Relaxed structures: Fm-3m Pb(100) on Fm-3m Th(100)

1 cell of Pb(100) on 1 of Th(100), with [01-1] along [011]; the film is strained by +1.2% and +1.2% in the plane and −2.1% along its normal. The learned potential PET-MAD placed the film on the substrate, for up to three pairs of terminations. DFT then relaxed up to 6 Å on each side of the interface, with the rest of the substrate held and the rest of the film rigid, and the same atoms of each slab alone.

The interface (Pb5Th5), relaxed in r2SCAN+rVV10:
10
Lattice="3.551 0 0 0 3.551 0 0 0 35.84" pbc="T T F"
Th 0.003 0.007 7.076
Th 1.776 1.78 9.394
Th 0 0 11.745
Th 1.775 1.775 14.268
Th 3.549 3.548 16.877
Pb 1.772 1.768 19.315
Pb 3.54 3.528 21.785
Pb 1.764 1.752 24.266
Pb 3.536 3.523 26.776
Pb 1.764 1.75 29.103

The strained slab of Fm-3m Pb(100) alone (Pb5), relaxed in r2SCAN+rVV10:
5
Lattice="3.551 0 0 0 3.551 0 0 0 23.04" pbc="T T F"
Pb 1.75 1.73 6.684
Pb 3.525 3.505 8.914
Pb 1.75 1.734 11.51
Pb 3.523 3.505 14.02
Pb 1.751 1.731 16.347
